Relaxed structures: TaC on GaP(110)

The contact is strained to fit the semiconductor's face, in one or more orientations, and the learned potential PET-MAD chose the terminations. DFT then relaxed each cell, with the semiconductor's middle held.

A periodic cell with two interfaces (C50Ga60P60Ta60), relaxed in r2SCAN:
230
Lattice="0 5.45 0 -15.4149 0 0 -0.0065 0.828 44.316" pbc="T T T"
Ga -13.488 2.725 0
Ga -9.634 2.725 0
Ga -5.781 2.725 0
Ga -1.927 2.725 0
P -11.561 4.088 0
P -7.707 4.088 0
P -3.854 4.088 0
P 0 4.088 0
P -13.488 1.362 1.927
P -9.634 1.362 1.927
P -5.781 1.362 1.927
P -1.927 1.362 1.927
Ga -11.561 5.45 1.927
Ga -7.708 5.45 1.927
Ga -3.854 5.45 1.927
Ga 0 5.45 1.927
Ga -13.488 2.725 3.854
Ga -9.634 2.725 3.854
Ga -5.781 2.725 3.854
Ga -1.927 2.725 3.854
P -11.561 4.088 3.854
P -7.708 4.088 3.854
P -3.854 4.088 3.854
P 0 4.088 3.854
P -13.488 1.361 5.786
P -9.635 1.355 5.781
P -5.78 1.355 5.781
P -1.927 1.361 5.785
Ga -11.56 5.447 5.777
Ga -7.707 5.443 5.775
Ga -3.854 5.447 5.777
Ga 0 5.449 5.771
Ga -13.481 2.729 7.713
Ga -9.638 2.701 7.721
Ga -5.776 2.701 7.721
Ga -1.933 2.729 7.713
P -15.415 4.087 7.69
P -11.558 4.08 7.7
P -7.707 4.053 7.678
P -3.855 4.079 7.699
Ga -15.414 5.526 9.546
P -9.633 1.296 9.632
P -5.78 1.295 9.63
Ga -11.566 5.431 9.626
Ga -7.707 5.393 9.597
Ga -3.847 5.431 9.624
P -13.478 1.381 9.655
P -1.935 1.381 9.655
P -7.707 3.895 11.421
Ga -13.55 2.799 11.55
P -11.541 4.028 11.518
P -3.874 4.027 11.516
P -15.415 4.237 11.46
Ga -9.653 2.548 11.635
Ga -5.761 2.547 11.632
Ga -1.864 2.799 11.55
Ga -7.699 4.758 13.5
Ga -15.414 5.113 13.624
Ga -11.718 4.812 13.674
Ga -3.704 4.808 13.673
P -9.502 1.563 13.814
P -5.914 1.562 13.812
P -13.687 2.282 13.866
P -1.73 2.28 13.866
Ta -7.709 0.628 15.641
Ta -13.84 0.579 15.706
Ta -1.576 0.58 15.706
Ta -15.416 3.212 15.658
Ta -9.262 3.264 15.714
Ta -6.155 3.264 15.713
Ta -10.752 0.541 15.79
Ta -4.664 0.541 15.789
Ta -12.355 3.241 15.769
Ta -3.061 3.241 15.769
C -15.416 1.425 16.9
C -13.864 4.165 16.9
C -7.708 4.207 16.909
C -1.552 4.165 16.899
C -12.318 1.442 16.952
C -3.098 1.441 16.951
C -9.23 1.499 16.957
C -6.186 1.499 16.957
C -10.787 4.185 16.956
C -4.629 4.186 16.956
Ta -13.885 2.347 18.226
Ta -1.531 2.347 18.226
Ta -10.799 2.395 18.238
Ta -7.708 2.395 18.226
Ta -4.617 2.395 18.238
Ta -15.415 5.071 18.169
Ta -12.336 5.095 18.23
Ta -9.25 5.112 18.217
Ta -6.166 5.112 18.217
Ta -3.079 5.095 18.23
C -13.884 0.557 19.536
C -10.793 0.559 19.544
C -7.708 0.573 19.541
C -4.622 0.559 19.544
C -1.532 0.557 19.536
C -15.415 3.283 19.526
C -12.344 3.284 19.543
C -9.25 3.3 19.536
C -6.165 3.3 19.536
C -3.072 3.284 19.543
Ta -15.415 1.47 20.895
Ta -12.338 1.471 20.891
Ta -9.25 1.49 20.884
Ta -6.166 1.49 20.884
Ta -3.078 1.47 20.892
Ta -13.886 4.19 20.874
Ta -10.784 4.182 20.894
Ta -7.708 4.203 20.891
Ta -4.632 4.182 20.893
Ta -1.529 4.191 20.874
C -13.875 2.388 22.148
C -10.796 2.39 22.146
C -7.708 2.394 22.147
C -4.619 2.39 22.146
C -1.541 2.388 22.148
C -15.415 5.112 22.148
C -12.342 5.115 22.146
C -9.257 5.117 22.145
C -6.159 5.117 22.145
C -3.074 5.115 22.146
Ta -13.89 0.583 23.429
Ta -10.792 0.595 23.398
Ta -7.708 0.572 23.396
Ta -4.624 0.595 23.398
Ta -1.526 0.583 23.429
Ta -15.415 3.308 23.402
Ta -12.338 3.313 23.404
Ta -9.254 3.297 23.407
Ta -6.162 3.297 23.407
Ta -3.078 3.313 23.404
C -9.252 1.483 24.75
C -6.163 1.483 24.75
C -10.796 4.222 24.747
C -7.708 4.213 24.747
C -4.62 4.222 24.747
C -15.415 1.496 24.775
C -12.346 1.494 24.757
C -3.07 1.494 24.757
C -13.886 4.221 24.765
C -1.53 4.221 24.765
Ta -13.886 2.429 26.076
Ta -10.806 2.389 26.06
Ta -7.708 2.41 26.067
Ta -4.61 2.39 26.06
Ta -1.53 2.429 26.076
Ta -12.332 5.129 26.066
Ta -9.255 5.133 26.056
Ta -6.161 5.133 26.057
Ta -3.083 5.129 26.066
Ta -15.415 5.163 26.135
C -10.782 0.597 27.341
C -4.633 0.597 27.341
C -9.231 3.291 27.326
C -6.185 3.29 27.326
C -3.099 3.338 27.35
C -13.868 0.616 27.414
C -7.708 0.573 27.352
C -1.548 0.616 27.413
C -12.317 3.338 27.35
C -15.415 3.365 27.402
Ta -12.342 1.532 28.529
Ta -3.074 1.532 28.529
Ta -10.729 4.231 28.518
Ta -4.686 4.231 28.518
Ta -9.242 1.507 28.561
Ta -6.173 1.507 28.562
Ta -13.828 4.191 28.589
Ta -1.588 4.191 28.589
Ta -15.415 1.589 28.666
Ta -7.708 4.168 28.653
P -9.422 3.188 30.422
P -5.995 3.189 30.422
P -13.637 2.515 30.48
P -1.78 2.515 30.48
Ga -11.777 5.56 30.628
Ga -3.639 5.559 30.627
Ga -7.711 0.634 30.707
Ga -0.005 5.334 30.656
Ga -13.513 3.377 32.729
Ga -1.908 3.377 32.73
Ga -9.588 3.684 32.725
Ga -5.833 3.684 32.725
P -11.639 4.849 32.808
P -3.782 4.849 32.808
P -7.711 5.123 32.839
P -15.418 4.761 32.862
P -9.652 2.244 34.63
P -5.77 2.245 34.629
Ga -11.561 0.829 34.681
Ga -3.861 0.829 34.681
Ga -0.004 0.769 34.716
P -13.504 2.121 34.704
P -1.919 2.121 34.704
Ga -7.711 0.942 34.762
Ga -13.486 3.537 36.603
Ga -1.938 3.537 36.603
Ga -9.645 3.57 36.589
Ga -5.779 3.57 36.589
P -11.566 4.921 36.609
P -7.712 4.935 36.613
P -3.858 4.921 36.609
P -0.005 4.879 36.636
Ga -11.563 0.829 38.538
Ga -7.713 0.831 38.543
Ga -3.863 0.829 38.538
Ga -0.005 0.825 38.539
P -13.49 2.186 38.537
P -9.638 2.198 38.522
P -5.788 2.198 38.522
P -1.935 2.186 38.537
Ga -13.495 3.553 40.462
Ga -9.641 3.553 40.462
Ga -5.787 3.553 40.462
Ga -1.933 3.553 40.462
P -11.568 4.916 40.462
P -7.714 4.916 40.462
P -3.86 4.916 40.462
P -0.007 4.916 40.462
Ga -11.568 0.828 42.389
Ga -7.714 0.828 42.389
Ga -3.86 0.828 42.389
Ga -0.007 0.828 42.389
P -13.495 2.191 42.389
P -9.641 2.191 42.389
P -5.787 2.191 42.389
P -1.933 2.191 42.389

A periodic cell with two interfaces (C60Ga76P78Ta72), relaxed in r2SCAN:
286
Lattice="-7.7075 5.45 0 -3.8537 -10.9 0 3.7326 2.1898 44.1863" pbc="T T T"
Ga -5.781 -8.175 0
P -7.707 -6.813 0
P -3.854 -6.812 0
Ga -9.634 -2.725 0
Ga -5.781 -2.725 0
Ga -1.927 -2.725 0
P -7.707 -1.363 0
P -3.854 -1.363 0
Ga -5.781 2.725 0
P -7.707 4.088 0
Ga -7.707 -5.45 1.927
Ga -3.854 -5.45 1.927
P -9.634 -4.088 1.927
P -5.781 -4.088 1.927
P -1.927 -4.088 1.927
Ga -7.708 0 1.927
Ga -3.854 0 1.927
Ga 0 0 1.927
P -5.781 1.362 1.927
P -1.927 1.363 1.927
Ga -5.781 -8.175 3.854
P -7.707 -6.812 3.854
P -3.854 -6.812 3.854
Ga -9.634 -2.725 3.854
Ga -5.781 -2.725 3.854
Ga -1.927 -2.725 3.854
P -7.707 -1.363 3.854
P -3.854 -1.363 3.854
Ga -5.781 2.725 3.854
P -7.708 4.088 3.854
Ga -3.844 -5.462 5.775
Ga -7.707 -5.444 5.78
P -9.629 -4.076 5.809
P -5.767 -4.099 5.771
P -1.931 -4.073 5.78
Ga -7.714 0.013 5.757
Ga -3.859 -0.004 5.791
Ga 0.012 0.007 5.776
P -5.78 1.365 5.799
P -1.934 1.358 5.792
P -7.7 -1.386 7.641
Ga -5.814 -8.182 7.733
P -7.718 -6.788 7.716
P -3.871 -6.848 7.685
Ga -5.781 -2.717 7.676
Ga -1.915 -2.672 7.691
P -3.861 -1.342 7.744
Ga -5.745 2.721 7.745
P -7.667 4.098 7.698
Ga -9.636 -2.747 7.786
Ga -3.899 -5.381 9.503
P -1.889 -4.179 9.482
Ga -7.612 0.059 9.456
P -5.849 -4.089 9.581
Ga 0.002 0.024 9.604
Ga -7.734 -5.457 9.672
Ga -3.839 -0.042 9.745
P -1.915 1.324 9.661
P -5.732 1.404 9.732
P -9.642 -4.033 9.816
P -0.165 -1.394 11.448
P -7.592 -1.19 11.385
P -7.623 -6.968 11.487
P -3.919 -6.578 11.465
Ga -1.845 -3.053 11.5
Ga -5.907 -2.802 11.539
P -3.805 -1.746 11.454
Ga -5.609 -8.233 11.578
Ga -9.621 -2.361 11.603
Ga -5.852 2.841 11.671
Ga -0.468 -0.384 13.541
Ga -7.118 -6.176 13.566
Ga -4.352 -5.66 13.611
Ga -7.451 -0.337 13.554
P -6.428 -3.796 13.681
Ga -3.523 -1.459 13.692
P -1.636 -3.989 13.788
P -0.941 2.118 13.841
P -9.688 -5.088 13.941
P -3.809 0.905 13.916
P -1.729 -7.48 13.96
P -6.19 2.601 14.001
Ta -2.418 -5.662 15.619
Ta -2.82 -8.903 15.694
Ta -5.373 -7.105 15.701
Ta -7.622 -2.097 15.698
Ta -1.932 0.708 15.684
Ta -7.411 1.232 15.687
Ta -8 -5.192 15.798
Ta -5.087 -3.847 15.788
Ta -2.19 -2.553 15.767
Ta -4.712 -0.631 15.838
Ta -4.483 2.394 15.781
Ta -6.891 4.286 15.756
C -3.578 -7.168 16.85
C -6.097 -5.374 16.892
C -3.248 -4.021 16.894
C -8.718 -3.542 16.926
C -0.37 -2.628 16.933
C -5.807 -2.196 16.919
C -8.383 -0.408 16.887
C -0.048 0.509 16.901
C -2.602 2.329 16.922
C -5.143 4.179 16.95
C -2.936 -0.838 16.952
C -5.544 0.996 16.951
Ta -1.764 -7.363 18.142
Ta -1.122 -0.985 18.138
Ta -6.58 -0.531 18.141
Ta -3.329 4.024 18.144
Ta -4.284 -5.511 18.155
Ta -1.451 -4.171 18.199
Ta -6.867 -3.691 18.21
Ta -4.001 -2.348 18.232
Ta -0.792 2.184 18.188
Ta -6.25 2.645 18.222
Ta -5.906 5.846 18.214
Ta -3.663 0.838 18.251
C -2.819 -8.845 19.487
C -5.376 -7.039 19.487
C -2.485 -5.679 19.484
C -7.951 -5.223 19.494
C -5.07 -3.869 19.5
C -2.171 -2.504 19.5
C -7.64 -2.041 19.483
C 0.716 -1.124 19.499
C -4.752 -0.675 19.502
C -1.843 0.689 19.493
C -7.317 1.136 19.494
C -4.418 2.51 19.501
Ta -3.558 -7.181 20.798
Ta -0.672 -5.829 20.814
Ta -6.137 -5.374 20.792
Ta -3.247 -4.024 20.807
Ta -8.713 -3.561 20.827
Ta -0.36 -2.629 20.815
Ta -5.803 -2.182 20.809
Ta -2.907 -0.837 20.808
Ta -0.026 0.547 20.799
Ta -5.503 0.975 20.819
Ta -2.597 2.364 20.82
Ta -5.161 4.157 20.818
C -1.738 -7.329 22.058
C -4.315 -5.523 22.06
C -1.424 -4.157 22.057
C -6.885 -3.708 22.065
C -3.987 -2.343 22.064
C -1.093 -0.974 22.064
C -6.565 -0.531 22.059
C -3.669 0.839 22.067
C -0.776 2.206 22.062
C -6.24 2.653 22.061
C -3.336 4.029 22.07
C -5.916 5.839 22.067
Ta -2.81 -8.826 23.31
Ta -5.37 -7.026 23.322
Ta -2.488 -5.667 23.325
Ta -7.949 -5.216 23.331
Ta -5.063 -3.856 23.314
Ta -2.171 -2.503 23.317
Ta -7.622 -2.037 23.319
Ta 0.731 -1.114 23.298
Ta -4.757 -0.664 23.307
Ta -1.845 0.679 23.316
Ta -7.308 1.142 23.301
Ta -4.41 2.51 23.314
C -3.554 -7.177 24.643
C -0.675 -5.829 24.643
C -6.126 -5.352 24.644
C -3.232 -4.013 24.632
C -8.692 -3.539 24.644
C -0.345 -2.638 24.629
C -5.811 -2.188 24.627
C -2.908 -0.822 24.61
C -0.023 0.562 24.635
C -5.492 0.984 24.623
C -2.592 2.364 24.638
C -5.161 4.183 24.632
Ta -4.328 -5.525 25.939
Ta -3.979 -2.348 25.876
Ta -1.066 -0.964 25.937
Ta -6.553 -0.516 25.932
Ta 1.802 0.411 25.94
Ta -3.675 0.824 25.927
Ta -6.206 2.666 25.897
Ta -1.751 -7.333 25.954
Ta -1.402 -4.17 25.97
Ta -6.867 -3.673 25.995
Ta -0.786 2.217 25.953
Ta -3.355 4.049 25.951
C -5.046 -3.87 27.222
C -2.128 -2.452 27.152
C 0.742 -1.115 27.162
C -4.735 -0.681 27.187
C -1.852 0.718 27.197
C -7.309 1.119 27.188
C -4.379 2.477 27.202
C -1.506 3.891 27.216
C -4.062 5.722 27.232
C -2.496 -5.681 27.265
C -7.639 -2.032 27.259
C 1.006 2.093 27.251
Ta -3.225 -3.908 28.307
Ta -0.267 -2.627 28.338
Ta -2.909 -0.842 28.308
Ta -5.222 4.178 28.32
Ta -5.738 -2.129 28.388
Ta -0.013 0.54 28.383
Ta -5.552 0.985 28.389
Ta -2.598 2.385 28.367
Ta -3.535 -7.148 28.482
Ta -0.648 -5.883 28.478
Ta -6.113 -5.399 28.465
Ta -8.767 -3.587 28.458
P 1.758 0.216 30.129
P -3.824 -2.205 30.198
P -6.466 -0.651 30.196
P -6.003 2.725 30.239
P -1.838 -7.229 30.342
Ga -4.462 -4.545 30.51
Ga -1.365 -1.315 30.462
Ga -3.857 1.37 30.498
P -2.067 3.845 30.464
Ga -0.524 -3.923 30.59
Ga -7.165 -3.762 30.555
Ga -0.412 2.041 30.595
Ga 1.795 -0.152 32.51
Ga -2.007 -6.241 32.591
Ga -5.973 -0.443 32.552
P -3.985 -4.945 32.719
P -7.658 -4.567 32.704
Ga -1.894 -0.569 32.689
P -3.913 0.707 32.69
P -0.261 -4.657 32.761
P -0.189 1.087 32.759
Ga -2.115 4.704 32.751
P -5.923 3.642 34.356
Ga -3.976 -3.298 34.467
P -5.872 -1.884 34.462
Ga -4.052 2.188 34.53
P -2 -7.404 34.624
Ga -7.753 -3.249 34.632
Ga -0.135 -3.19 34.575
P -2.065 -1.904 34.589
Ga -0.126 2.257 34.722
P -2.114 3.477 34.694
P -3.976 -4.614 36.45
Ga -5.892 -0.552 36.444
Ga 1.808 -0.558 36.403
Ga -2.02 -5.943 36.467
P -0.085 -4.598 36.473
Ga -2.087 -0.528 36.495
P -4.011 0.839 36.475
P -0.127 0.788 36.528
Ga -2.057 4.934 36.528
P -3.977 6.269 36.515
P -2.049 -7.328 38.396
Ga -3.979 -3.266 38.395
Ga -0.11 -3.253 38.408
Ga -7.841 -3.25 38.419
P -5.906 -1.902 38.389
P -2.056 -1.903 38.413
P 1.809 -1.885 38.378
Ga -3.986 2.193 38.406
Ga -0.11 2.189 38.419
P -2.044 3.54 38.423
Ga -2.048 -5.985 40.333
P -3.975 -4.623 40.333
P -0.121 -4.623 40.333
Ga -5.902 -0.535 40.333
Ga -2.048 -0.535 40.333
Ga 1.806 -0.535 40.333
P -3.975 0.827 40.333
P -0.121 0.827 40.333
Ga -2.048 4.915 40.333
P -3.975 6.277 40.333
P -2.048 -7.348 42.259
Ga -7.829 -3.26 42.259
Ga -3.975 -3.26 42.259
Ga -0.121 -3.26 42.259
P -5.902 -1.898 42.259
P -2.048 -1.898 42.259
P 1.806 -1.898 42.259
Ga -3.975 2.19 42.259
Ga -0.121 2.19 42.259
P -2.048 3.552 42.259
